Relaxed structures from a DFT study of these cases:
- RuO4 adsorbed on a full inhibitor layer of hexanethiol (bound by HexSH → C6H13S* + ½ H2; 6.1 per nm²) on bare Cu(111)
- the reaction [C6H12S]H* + RuO4 → [C6H12S]ORuO2(OH)* at a full inhibitor layer of hexanethiol (bound by HexSH → C6H13S* + ½ H2; 6.1 per nm²) on bare Cu(111)
- RuO4 adsorbed on a full inhibitor layer of hexanethiol (bound by HexSH → C6H13S* + ½ H2; 6.1 per nm²), less one molecule per cell, on bare Cu(111)

They can include metastable forms and reference structures, such as a clean host or a free molecule. Learned potentials proposed many of the starting structures, and made any amorphous part.

A slab (C54Cu108H117O4RuS9), relaxed in r2SCAN+rVV10 with the first 54 atoms held:
293
Lattice="13.0813 0 0 -6.5407 11.3288 0 0 0 32.5" pbc="T T F"
Cu 2.907 0 6
Cu 7.267 0 6
Cu 11.628 0 6
Cu 0.727 1.259 6
Cu 5.087 1.259 6
Cu 9.448 1.259 6
Cu -1.454 2.518 6
Cu 2.907 2.518 6
Cu 7.267 2.518 6
Cu 0.727 3.776 6
Cu 5.087 3.776 6
Cu 9.448 3.776 6
Cu -1.454 5.035 6
Cu 2.907 5.035 6
Cu 7.267 5.035 6
Cu -3.634 6.294 6
Cu 0.727 6.294 6
Cu 5.087 6.294 6
Cu -1.454 7.553 6
Cu 2.907 7.553 6
Cu 7.267 7.553 6
Cu -3.634 8.811 6
Cu 0.727 8.811 6
Cu 5.087 8.811 6
Cu -5.814 10.07 6
Cu -1.453 10.07 6
Cu 2.907 10.07 6
Cu 1.454 0 8.056
Cu 5.814 0 8.056
Cu 10.174 0 8.056
Cu -0.727 1.259 8.056
Cu 3.634 1.259 8.056
Cu 7.994 1.259 8.056
Cu 1.454 2.518 8.056
Cu 5.814 2.518 8.056
Cu 10.174 2.518 8.056
Cu -0.727 3.776 8.056
Cu 3.634 3.776 8.056
Cu 7.994 3.776 8.056
Cu -2.907 5.035 8.056
Cu 1.454 5.035 8.056
Cu 5.814 5.035 8.056
Cu -0.727 6.294 8.056
Cu 3.634 6.294 8.056
Cu 7.994 6.294 8.056
Cu -2.907 7.553 8.056
Cu 1.454 7.553 8.056
Cu 5.814 7.553 8.056
Cu -5.087 8.811 8.056
Cu -0.727 8.811 8.056
Cu 3.634 8.811 8.056
Cu -2.907 10.07 8.056
Cu 1.454 10.07 8.056
Cu 5.814 10.07 8.056
Cu 2.164 1.242 10.097
Cu 6.524 1.243 10.096
Cu 10.885 1.242 10.096
Cu -0.001 2.507 10.095
Cu 4.359 2.507 10.095
Cu 8.72 2.508 10.095
Cu 2.177 3.754 10.135
Cu 6.537 3.755 10.134
Cu 10.898 3.755 10.135
Cu -0.017 5.018 10.095
Cu 4.345 5.019 10.096
Cu 8.705 5.019 10.096
Cu -2.181 6.284 10.096
Cu 2.179 6.283 10.093
Cu 6.539 6.284 10.095
Cu -0.004 7.531 10.134
Cu 4.357 7.53 10.135
Cu 8.717 7.531 10.135
Cu -2.196 8.795 10.097
Cu 2.164 8.795 10.095
Cu 6.524 8.795 10.097
Cu -4.362 10.06 10.095
Cu -0.002 10.06 10.096
Cu 4.359 10.059 10.094
Cu -2.183 11.306 10.136
Cu 2.176 11.308 10.133
Cu 6.538 11.306 10.135
Cu 0.76 1.282 12.148
Cu 5.119 1.282 12.148
Cu 9.48 1.283 12.146
Cu 11.618 2.518 12.15
Cu 0.674 3.75 12.146
Cu 5.035 3.75 12.147
Cu 9.395 3.751 12.147
Cu -1.421 5.059 12.147
Cu 2.94 5.058 12.146
Cu 7.3 5.059 12.147
Cu 0.716 6.295 12.146
Cu -1.506 7.528 12.148
Cu 2.854 7.525 12.144
Cu 7.215 7.527 12.147
Cu -3.601 8.835 12.148
Cu 0.759 8.836 12.148
Cu 5.119 8.834 12.148
Cu 2.896 10.072 12.146
Cu -3.686 11.302 12.147
Cu 0.674 11.304 12.146
Cu 5.034 11.302 12.146
Cu 2.898 2.517 12.152
Cu 7.258 2.518 12.15
Cu 5.078 6.293 12.151
Cu 9.438 6.294 12.151
Cu -1.462 10.069 12.154
Cu 7.258 10.069 12.152
S 3.656 1.196 13.908
S 8.017 1.197 13.905
S 12.375 1.196 13.903
S 1.474 4.978 13.9
S 5.836 4.971 13.907
S 10.197 4.974 13.906
S -0.703 8.749 13.912
S 8.019 8.748 13.908
S 3.648 8.753 13.899
H 2.007 2.271 15.291
H 6.36 2.268 15.28
H 10.72 2.261 15.286
H -0.832 3.155 15.29
H 3.539 3.161 15.288
H 7.889 3.161 15.286
H 4.173 6.038 15.28
H 8.548 6.048 15.289
H -0.175 6.066 15.273
H -3 6.935 15.291
H 1.364 6.941 15.282
H 5.698 6.939 15.283
H -2.355 9.826 15.29
H 1.995 9.818 15.283
H 6.377 9.834 15.29
H -5.166 10.711 15.292
H -0.822 10.713 15.294
H 3.521 10.718 15.277
C 3.092 2.167 15.382
C 7.444 2.166 15.376
C 11.805 2.16 15.378
C 5.258 5.943 15.376
C 9.632 5.942 15.381
C 0.908 5.952 15.371
C -1.271 9.721 15.385
C 3.081 9.722 15.371
C 7.46 9.721 15.382
C 1.305 5.241 16.648
C 3.5 9.023 16.649
H 7.427 0.449 16.663
H 11.797 0.439 16.661
H 3.077 0.454 16.675
H 0.224 1.327 16.667
H 4.592 1.329 16.668
H 8.94 1.329 16.666
C 3.504 1.463 16.66
C 7.852 1.46 16.654
C 12.216 1.452 16.654
H 0.868 4.235 16.656
H 5.259 4.226 16.664
H 9.612 4.225 16.668
H -1.952 5.098 16.666
H 2.391 5.096 16.664
H 6.761 5.124 16.67
C 5.671 5.243 16.656
C 10.041 5.234 16.657
H -1.295 8.005 16.674
H 3.084 8.008 16.665
H 7.427 8.003 16.67
H -4.131 8.866 16.67
H 0.223 8.876 16.674
H 4.59 8.901 16.658
C -0.865 9.014 16.663
C 7.863 9.01 16.66
C 3.073 2.222 17.911
C 7.413 2.211 17.907
C 11.772 2.198 17.908
H 6.324 2.344 17.894
H 10.681 2.319 17.897
H 1.985 2.36 17.902
H -0.898 3.215 17.897
H 3.5 3.233 17.893
H 7.835 3.224 17.896
C 0.872 5.992 17.902
C 5.223 5.984 17.912
C 9.61 5.987 17.912
H 4.131 6.094 17.906
H 8.522 6.13 17.9
H -0.214 6.15 17.881
H -3.039 6.995 17.902
H 1.318 6.995 17.905
H 5.625 7.005 17.901
C -1.296 9.765 17.919
C 3.06 9.778 17.898
C 7.434 9.764 17.915
H -2.386 9.9 17.913
H 1.969 9.9 17.889
H 6.347 9.913 17.9
H -5.21 10.771 17.907
H -0.872 10.777 17.906
H 3.472 10.795 17.877
H 3.052 0.514 19.226
H 7.398 0.491 19.202
H 11.79 0.474 19.198
H 0.202 1.384 19.209
H 4.572 1.377 19.207
H 8.911 1.365 19.2
C 3.484 1.523 19.202
C 7.822 1.503 19.192
C 12.191 1.496 19.193
H 0.809 4.255 19.167
H 5.264 4.256 19.194
H 9.577 4.268 19.208
H -1.98 5.124 19.203
H 2.339 5.099 19.2
H 6.751 5.174 19.191
C 1.253 5.26 19.181
C 5.658 5.28 19.191
C 10.014 5.275 19.196
H -1.303 8.043 19.212
H 7.388 8.043 19.208
H 3.065 8.072 19.214
H -4.164 8.893 19.212
H 0.209 8.92 19.207
H 4.572 8.958 19.191
C 7.83 9.048 19.2
C -0.881 9.056 19.203
C 3.482 9.088 19.187
C 7.394 2.248 20.449
H 10.647 2.33 20.431
H 1.981 2.438 20.432
H 6.307 2.387 20.431
H -0.95 3.249 20.431
H 3.502 3.293 20.419
H 7.817 3.258 20.429
H -0.253 6.162 20.42
H 8.512 6.182 20.436
H -3.041 7.026 20.439
H 5.602 7.023 20.448
C 3.058 9.842 20.44
H 1.968 9.959 20.437
H 6.326 9.959 20.432
H -5.223 10.797 20.448
H -0.885 10.806 20.448
H 3.464 10.86 20.4
C 11.738 2.226 20.45
C 3.066 2.287 20.451
C 0.828 5.981 20.452
C 5.222 5.994 20.464
C 9.597 6.024 20.455
H 4.129 6.086 20.472
H 1.292 6.975 20.479
C -1.304 9.793 20.467
C 7.41 9.796 20.459
H -2.393 9.927 20.457
C 7.798 1.547 21.738
C 12.166 1.537 21.738
C 3.466 1.6 21.749
H 0.701 4.235 21.737
C 1.188 5.214 21.715
H 6.78 5.198 21.748
C 5.69 5.293 21.732
C 9.989 5.311 21.741
C -0.883 9.085 21.748
C 7.787 9.076 21.746
C 3.502 9.156 21.722
H 7.358 0.548 21.803
H 11.753 0.527 21.805
H 3.01 0.609 21.832
H 8.883 1.428 21.802
H 0.173 1.451 21.797
H 4.55 1.464 21.808
H 5.271 4.286 21.806
H 9.533 4.319 21.799
H 2.265 5.038 21.775
H -2.009 5.178 21.806
H -1.32 8.085 21.811
H 7.317 8.091 21.803
H 3.078 8.152 21.797
H -4.213 8.93 21.816
H 0.202 8.967 21.805
H 4.589 9.056 21.765
H 7.473 2.111 22.614
H 11.83 2.092 22.616
H 3.157 2.186 22.617
H 0.895 5.76 22.612
H 5.391 5.845 22.624
H 9.67 5.874 22.62
H -1.2 9.64 22.632
H 7.469 9.64 22.625
H 3.183 9.705 22.61
O 1.85 7.529 24.168
O 4.624 7.599 24.231
O 3.298 5.171 24.255
Ru 3.243 6.782 24.797
O 3.206 6.822 26.488

A slab (C54Cu108H117O4RuS9), relaxed in r2SCAN+rVV10 with the first 54 atoms held:
293
Lattice="13.0813 0 0 -6.5407 11.3288 0 0 0 32.5" pbc="T T F"
Cu 2.907 0 6
Cu 7.267 0 6
Cu 11.628 0 6
Cu 0.727 1.259 6
Cu 5.087 1.259 6
Cu 9.448 1.259 6
Cu -1.454 2.518 6
Cu 2.907 2.518 6
Cu 7.267 2.518 6
Cu 0.727 3.776 6
Cu 5.087 3.776 6
Cu 9.448 3.776 6
Cu -1.454 5.035 6
Cu 2.907 5.035 6
Cu 7.267 5.035 6
Cu -3.634 6.294 6
Cu 0.727 6.294 6
Cu 5.087 6.294 6
Cu -1.454 7.553 6
Cu 2.907 7.553 6
Cu 7.267 7.553 6
Cu -3.634 8.811 6
Cu 0.727 8.811 6
Cu 5.087 8.811 6
Cu -5.814 10.07 6
Cu -1.453 10.07 6
Cu 2.907 10.07 6
Cu 1.454 0 8.056
Cu 5.814 0 8.056
Cu 10.174 0 8.056
Cu -0.727 1.259 8.056
Cu 3.634 1.259 8.056
Cu 7.994 1.259 8.056
Cu 1.454 2.518 8.056
Cu 5.814 2.518 8.056
Cu 10.174 2.518 8.056
Cu -0.727 3.776 8.056
Cu 3.634 3.776 8.056
Cu 7.994 3.776 8.056
Cu -2.907 5.035 8.056
Cu 1.454 5.035 8.056
Cu 5.814 5.035 8.056
Cu -0.727 6.294 8.056
Cu 3.634 6.294 8.056
Cu 7.994 6.294 8.056
Cu -2.907 7.553 8.056
Cu 1.454 7.553 8.056
Cu 5.814 7.553 8.056
Cu -5.087 8.811 8.056
Cu -0.727 8.811 8.056
Cu 3.634 8.811 8.056
Cu -2.907 10.07 8.056
Cu 1.454 10.07 8.056
Cu 5.814 10.07 8.056
Cu 2.164 1.249 10.095
Cu 6.524 1.249 10.095
Cu 10.885 1.248 10.097
Cu 0 2.514 10.093
Cu 4.361 2.515 10.094
Cu 8.722 2.515 10.093
Cu 2.179 3.76 10.131
Cu 6.539 3.761 10.131
Cu 10.9 3.759 10.133
Cu -0.015 5.025 10.094
Cu 4.345 5.025 10.093
Cu 8.705 5.025 10.095
Cu -2.18 6.291 10.093
Cu 2.182 6.292 10.093
Cu 6.542 6.291 10.092
Cu -0.001 7.537 10.132
Cu 4.359 7.538 10.132
Cu 8.72 7.536 10.133
Cu -2.196 8.801 10.094
Cu 2.164 8.801 10.095
Cu 6.524 8.801 10.096
Cu -4.36 10.067 10.093
Cu 0.001 10.068 10.095
Cu 4.361 10.068 10.094
Cu -2.181 11.313 10.133
Cu 2.178 11.314 10.132
Cu 6.539 11.312 10.133
Cu 0.76 1.285 12.147
Cu 5.12 1.288 12.148
Cu 9.477 1.287 12.15
Cu 2.899 2.521 12.148
Cu 7.257 2.524 12.144
Cu 11.618 2.52 12.149
Cu 0.673 3.752 12.141
Cu 5.036 3.757 12.145
Cu 9.394 3.754 12.145
Cu -1.419 5.063 12.145
Cu 2.942 5.065 12.144
Cu 7.298 5.064 12.147
Cu 0.72 6.298 12.145
Cu 5.078 6.3 12.141
Cu 9.439 6.296 12.148
Cu -1.506 7.53 12.143
Cu 2.857 7.534 12.148
Cu 7.214 7.531 12.146
Cu -3.6 8.839 12.146
Cu 0.761 8.84 12.147
Cu -1.461 10.074 12.148
Cu 2.897 10.077 12.144
Cu 7.258 10.072 12.148
Cu -3.686 11.306 12.144
Cu 0.676 11.31 12.148
Cu 5.034 11.307 12.147
Cu 5.116 8.839 12.15
S 3.657 1.201 13.904
S 8.006 1.22 13.911
S 12.377 1.2 13.906
S 1.482 4.97 13.896
S 5.829 4.992 13.904
S 10.2 4.973 13.903
S -0.702 8.752 13.901
S 3.642 8.777 13.911
S 8.019 8.751 13.904
H 4.163 6.105 15.239
H 5.696 6.992 15.233
H 2.023 2.317 15.275
H 6.337 2.319 15.254
H 10.714 2.259 15.286
H -0.849 3.172 15.277
H 3.577 3.167 15.285
H 7.866 3.212 15.253
C 5.246 6.002 15.344
H 8.54 6.044 15.275
H -0.164 6.075 15.261
H -3.017 6.945 15.273
H 1.381 6.94 15.269
H 6.352 9.807 15.279
H -2.336 9.864 15.276
H 1.974 9.88 15.252
H -5.214 10.725 15.27
H -0.786 10.72 15.279
H 3.507 10.767 15.256
C 3.104 2.185 15.373
C 7.421 2.219 15.36
C 11.801 2.172 15.375
C 9.625 5.948 15.368
C 0.918 5.954 15.359
C -1.255 9.736 15.37
C 7.439 9.724 15.369
C 3.057 9.776 15.36
H 0.864 4.24 16.649
C 1.31 5.242 16.639
C 10.04 5.25 16.648
C 5.643 5.327 16.641
C -5.215 9.033 16.649
C -0.862 9.019 16.647
H 3.026 0.47 16.659
H 7.401 0.527 16.679
H 11.822 0.459 16.669
H 4.571 1.293 16.659
H 0.236 1.369 16.663
H 8.907 1.418 16.684
C 3.488 1.465 16.65
C 7.818 1.541 16.656
C 12.226 1.478 16.655
H 9.623 4.235 16.661
H 5.215 4.318 16.673
H -1.952 5.127 16.659
H 2.395 5.088 16.653
H 6.731 5.192 16.662
H -1.317 8.021 16.658
H 7.471 8.01 16.66
H 3.022 8.083 16.677
H -4.123 8.933 16.661
H 0.222 8.855 16.654
H 4.537 8.959 16.679
C 3.449 9.093 16.655
H 5.624 7.121 17.839
C 3.081 2.228 17.907
C 11.778 2.225 17.907
C 7.356 2.311 17.89
H 10.686 2.335 17.899
H 2 2.412 17.893
H 6.265 2.432 17.861
H -0.903 3.247 17.889
H 3.552 3.219 17.907
H 7.768 3.328 17.865
C 0.884 6.004 17.888
C 9.596 6.001 17.899
C 5.202 6.108 17.874
H 8.506 6.127 17.885
H -0.202 6.16 17.872
H 4.113 6.239 17.86
H -3.069 7.017 17.885
H 1.328 7.007 17.876
C -1.273 9.782 17.901
C 7.405 9.773 17.9
C 3.001 9.864 17.893
H 6.311 9.865 17.89
H -2.357 9.954 17.89
H 1.913 10 17.869
H -5.291 10.8 17.885
H -0.815 10.78 17.891
H 3.429 10.874 17.874
H 2.982 0.495 19.178
H 11.81 0.511 19.21
H 7.358 0.61 19.209
H 4.535 1.297 19.194
H 0.22 1.424 19.2
C -0.873 1.533 19.194
C 3.454 1.487 19.185
H 8.849 1.523 19.227
C 7.757 1.633 19.194
H 0.835 4.285 19.183
H 9.587 4.286 19.201
H 5.193 4.418 19.207
H 2.363 5.136 19.19
H -1.983 5.166 19.196
C 1.276 5.291 19.175
H 6.707 5.29 19.175
C 10.009 5.299 19.187
C 5.618 5.43 19.172
H -1.344 8.063 19.195
H 7.467 8.053 19.194
H 2.972 8.157 19.205
H 0.199 8.885 19.193
H -4.144 9 19.2
H 4.486 9.028 19.208
C -5.239 9.084 19.187
C -0.885 9.06 19.185
C 3.398 9.168 19.19
H 1.979 2.425 20.435
C 7.282 2.38 20.434
H 10.676 2.379 20.439
H 6.192 2.485 20.395
H -0.917 3.292 20.426
H 7.677 3.402 20.411
C 0.855 6.038 20.432
C 9.577 6.046 20.442
H -0.231 6.194 20.412
C 5.204 6.193 20.422
H 8.49 6.185 20.419
H 4.114 6.315 20.427
H 1.296 7.042 20.417
H -3.079 7.056 20.423
H 5.614 7.21 20.376
C -1.287 9.816 20.444
C 7.375 9.805 20.444
C 2.963 9.919 20.442
H 6.281 9.886 20.425
H -2.369 9.995 20.426
H 1.876 10.058 20.418
H -5.337 10.837 20.425
H -0.828 10.812 20.426
H 3.389 10.929 20.423
C 3.056 2.222 20.459
C 11.768 2.271 20.452
H 3.54 3.207 20.476
H 2.941 0.466 21.728
C 3.407 1.456 21.726
C -0.88 1.585 21.74
C 7.683 1.706 21.739
C 1.255 5.318 21.71
C 9.976 5.342 21.731
C 5.648 5.513 21.708
C -5.266 9.124 21.731
C -0.906 9.1 21.731
C 3.363 9.216 21.733
H 11.788 0.575 21.808
H 7.282 0.69 21.798
H 4.487 1.313 21.817
H 0.209 1.501 21.798
H 8.771 1.631 21.829
H 0.794 4.33 21.775
H 9.532 4.345 21.79
H 5.232 4.505 21.788
H -2.02 5.222 21.798
H 2.338 5.176 21.755
H 6.737 5.415 21.751
H -1.382 8.117 21.794
H 7.42 8.107 21.796
H 2.925 8.217 21.8
H 0.174 8.942 21.793
H -4.176 9.055 21.788
H 4.448 9.098 21.801
H 3.067 1.985 22.617
H -1.211 2.141 22.619
H 7.309 2.26 22.602
H 0.967 5.878 22.601
H 9.649 5.902 22.608
H 5.324 6.069 22.588
H -1.209 9.673 22.609
H 7.472 9.672 22.61
H 3.036 9.778 22.61
O 4.755 3.478 24.129
O 1.991 3.508 24.226
O 3.403 5.895 24.233
Ru 3.403 4.283 24.775
O 3.461 4.245 26.466

A slab (C54Cu108H117O4RuS9), relaxed in r2SCAN+rVV10 with the first 54 atoms held:
293
Lattice="13.0813 0 0 -6.5407 11.3288 0 0 0 32.5" pbc="T T F"
Cu 2.907 0 6
Cu 7.267 0 6
Cu 11.628 0 6
Cu 0.727 1.259 6
Cu 5.087 1.259 6
Cu 9.448 1.259 6
Cu -1.454 2.518 6
Cu 2.907 2.518 6
Cu 7.267 2.518 6
Cu 0.727 3.776 6
Cu 5.087 3.776 6
Cu 9.448 3.776 6
Cu -1.454 5.035 6
Cu 2.907 5.035 6
Cu 7.267 5.035 6
Cu -3.634 6.294 6
Cu 0.727 6.294 6
Cu 5.087 6.294 6
Cu -1.454 7.553 6
Cu 2.907 7.553 6
Cu 7.267 7.553 6
Cu -3.634 8.811 6
Cu 0.727 8.811 6
Cu 5.087 8.811 6
Cu -5.814 10.07 6
Cu -1.453 10.07 6
Cu 2.907 10.07 6
Cu 1.454 0 8.056
Cu 5.814 0 8.056
Cu 10.174 0 8.056
Cu -0.727 1.259 8.056
Cu 3.634 1.259 8.056
Cu 7.994 1.259 8.056
Cu 1.454 2.518 8.056
Cu 5.814 2.518 8.056
Cu 10.174 2.518 8.056
Cu -0.727 3.776 8.056
Cu 3.634 3.776 8.056
Cu 7.994 3.776 8.056
Cu -2.907 5.035 8.056
Cu 1.454 5.035 8.056
Cu 5.814 5.035 8.056
Cu -0.727 6.294 8.056
Cu 3.634 6.294 8.056
Cu 7.994 6.294 8.056
Cu -2.907 7.553 8.056
Cu 1.454 7.553 8.056
Cu 5.814 7.553 8.056
Cu -5.087 8.811 8.056
Cu -0.727 8.811 8.056
Cu 3.634 8.811 8.056
Cu -2.907 10.07 8.056
Cu 1.454 10.07 8.056
Cu 5.814 10.07 8.056
Cu 2.177 1.248 10.119
Cu 10.897 1.244 10.09
Cu 6.505 1.252 10.142
Cu 0.01 2.518 10.107
Cu 4.35 2.473 10.074
Cu 8.698 2.486 10.089
Cu 10.896 3.744 10.109
Cu 2.179 3.769 10.108
Cu 6.585 3.764 10.107
Cu -0.017 5.018 10.106
Cu 4.33 5.048 10.055
Cu 8.684 5.021 10.108
Cu -2.187 6.282 10.098
Cu 2.165 6.301 10.103
Cu -0.013 7.546 10.109
Cu 8.709 7.516 10.115
Cu 4.366 7.554 10.121
Cu -2.2 8.796 10.108
Cu 2.175 8.805 10.087
Cu 6.542 8.799 10.136
Cu -4.352 10.054 10.079
Cu -0.01 10.073 10.1
Cu 4.367 10.072 10.097
Cu 2.172 11.298 10.123
Cu 6.548 11.314 10.116
Cu 6.527 6.264 10.152
Cu -2.176 11.304 10.181
Cu 5.058 3.773 11.915
Cu 0.783 1.292 12.148
Cu 9.512 1.276 12.105
Cu 2.912 2.498 12.138
Cu 9.372 3.713 12.07
Cu -1.434 5.022 12.13
Cu 2.842 5.059 12.148
Cu 0.701 6.348 12.132
Cu -1.541 7.502 12.142
Cu 2.85 7.557 12.138
Cu -3.676 8.719 12.119
Cu 0.791 8.864 12.109
Cu 5.078 11.302 12.142
Cu 2.893 0.017 12.169
Cu 7.257 2.445 12.244
Cu -1.43 2.518 12.159
Cu 0.751 3.763 12.165
Cu 9.407 6.235 12.151
Cu 5.06 6.332 12.176
Cu 7.217 7.558 12.19
Cu 5.151 8.857 12.176
Cu -1.46 10.011 12.204
Cu -5.774 10.081 12.157
Cu 2.926 10.082 12.154
Cu 0.675 11.309 12.161
Cu 5.029 1.179 12.328
Cu 7.208 5.041 12.423
O 6.183 3.652 13.511
O 4.134 5.349 13.546
S 10.234 4.896 13.849
S 8.307 1.071 13.936
S -0.659 1.184 13.897
O 2.909 3.103 13.913
S -0.548 8.63 13.877
S 3.671 8.773 13.906
S -4.124 9.998 13.908
S 0.521 5.121 13.97
S 7.439 6.612 14.183
Ru 4.553 3.664 14.534
S 5.037 1.401 14.767
H 6.805 9.604 14.956
H 2.636 5.575 15.09
H 5.206 6.405 15.119
H 7.22 2.811 15.204
H -3.076 6.873 15.196
H 8.974 2.951 15.275
H -0.863 3.108 15.301
C -2.522 5.942 15.334
H -1.447 6.136 15.291
C -5.331 10.025 15.305
H 2.117 9.974 15.286
H 3.72 10.717 15.305
H 10.768 2.08 15.359
C 11.857 2.082 15.408
C 8.14 2.252 15.352
C 1.587 5.637 15.378
C 3.184 9.768 15.388
H -0.552 10.476 15.409
H 1.33 6.69 15.535
C 6.155 6.805 15.478
C -0.916 9.447 15.478
H -2.006 9.469 15.53
H -5.488 11.084 15.507
H 2.812 1.477 15.647
H 6.026 7.877 15.628
H -2.973 11.224 15.893
C 3.731 0.969 15.959
O 4.573 4.197 16.149
H 8.324 8.224 16.321
H 1.55 3.757 16.412
C -4.779 9.298 16.518
H 7.385 0.676 16.583
H 10.614 4.224 16.616
C 1.226 4.791 16.589
H 6.679 5.048 16.594
H 9.067 5.048 16.574
C -2.934 5.213 16.593
H 0.77 8.726 16.612
H 12.098 0.349 16.658
C -0.721 1.414 16.674
H 0.374 1.466 16.704
C 8.131 1.477 16.65
H 0.133 4.765 16.683
H -0.625 7.665 16.65
H 3.003 8.06 16.683
C -0.322 8.716 16.668
H 4.58 8.81 16.701
C 3.511 9.032 16.672
H -3.74 9.598 16.686
H 9.098 0.987 16.795
C 6.607 6.126 16.76
H 7.609 6.469 17.038
C 4.213 1.384 17.342
H 4.361 2.467 17.357
H 5.198 0.938 17.518
H 4.622 6.338 17.565
H 6.819 2.805 17.721
H 6.459 9.352 17.652
H -2.891 7.016 17.789
C 7.515 9.616 17.785
H 10.693 2.053 17.883
C 11.789 2.057 17.935
C 7.812 2.359 17.852
H 8.519 3.195 17.897
H 2.899 5.164 17.897
C 1.813 5.307 17.9
C -2.54 5.977 17.853
H -1.445 6.029 17.909
C 5.655 6.417 17.914
C 3.135 9.835 17.914
H 2.069 10.092 17.89
H -5.549 10.698 17.946
H 3.672 10.791 17.903
H -0.993 3.11 17.974
H 1.635 6.388 17.977
H -1.885 9.387 17.98
C -0.787 9.365 17.968
H -0.467 10.413 17.982
H 5.792 7.456 18.227
H 2.284 1.385 18.311
C 3.295 0.996 18.491
H -3.339 11.233 18.551
H 5.366 4.544 18.935
H 7.953 7.838 18.942
H 1.345 3.537 19.045
C -5.013 8.927 19.028
H 7.16 0.744 19.121
H 10.28 4.274 19.142
C 1.203 4.624 19.12
H 0.117 4.786 19.116
C -3.079 5.335 19.123
H 8.907 5.358 19.097
C 5.854 5.51 19.123
H -3.931 9.108 19.088
H 11.95 0.304 19.182
C 12.23 1.365 19.22
C 7.871 1.581 19.16
H -0.589 7.624 19.221
H 2.954 8.124 19.212
C -0.297 8.679 19.235
H 4.531 8.868 19.225
C 3.46 9.098 19.206
H 8.86 1.117 19.257
H 0.243 1.381 19.287
H 6.92 5.283 19.25
H 0.798 8.69 19.262
C 3.825 1.532 19.815
H 3.815 2.631 19.788
H 4.879 1.243 19.921
H 6.582 2.855 20.307
H 4.279 6.42 20.263
H 6.333 9.239 20.256
C 7.413 9.416 20.313
H 10.547 2.018 20.383
C 7.586 2.43 20.39
H 8.273 3.284 20.401
C 1.778 5.117 20.441
C -2.589 6.004 20.399
H -1.494 5.952 20.426
C 5.324 6.131 20.408
H -2.839 7.071 20.366
H -1.945 9.337 20.439
H -5.551 10.502 20.379
H 3.592 10.852 20.433
C 11.64 2.008 20.468
H -1.134 3.059 20.503
H 2.846 4.878 20.47
H 1.709 6.212 20.474
C -0.849 9.344 20.49
C 3.096 9.877 20.462
H 2.022 10.096 20.461
H -0.559 10.402 20.489
H 5.863 7.067 20.59
H 1.992 1.298 20.902
C 3.05 1.043 21.029
H -3.445 11.277 21.061
H 4.915 4.287 21.477
H 7.856 7.674 21.53
C 5.448 5.23 21.627
C 7.976 8.76 21.564
H 7.035 0.798 21.712
C 7.714 1.655 21.694
H 1.151 3.434 21.655
H 10.199 4.325 21.742
C 1.095 4.525 21.665
H 0.036 4.797 21.701
H 8.83 5.431 21.666
C 9.922 5.38 21.664
H -4.035 8.964 21.669
C 3.477 9.146 21.742
H 11.741 0.264 21.762
H 8.728 1.266 21.825
C 12.045 1.314 21.762
H 6.493 4.978 21.827
H -0.69 7.637 21.819
H 3.004 8.161 21.79
C -0.39 8.687 21.784
H 4.557 8.987 21.798
H 0.047 1.337 21.902
H 0.698 8.721 21.876
C 3.564 1.615 22.341
H 3.468 2.703 22.359
H 4.622 1.376 22.484
H 5.041 5.705 22.522
H 7.48 9.123 22.467
H 11.591 1.794 22.632
H 7.482 2.281 22.558
H 1.558 4.873 22.591
H -2.801 5.889 22.561
H 3.175 9.707 22.63
H -0.813 9.185 22.659
H 3.013 1.22 23.197
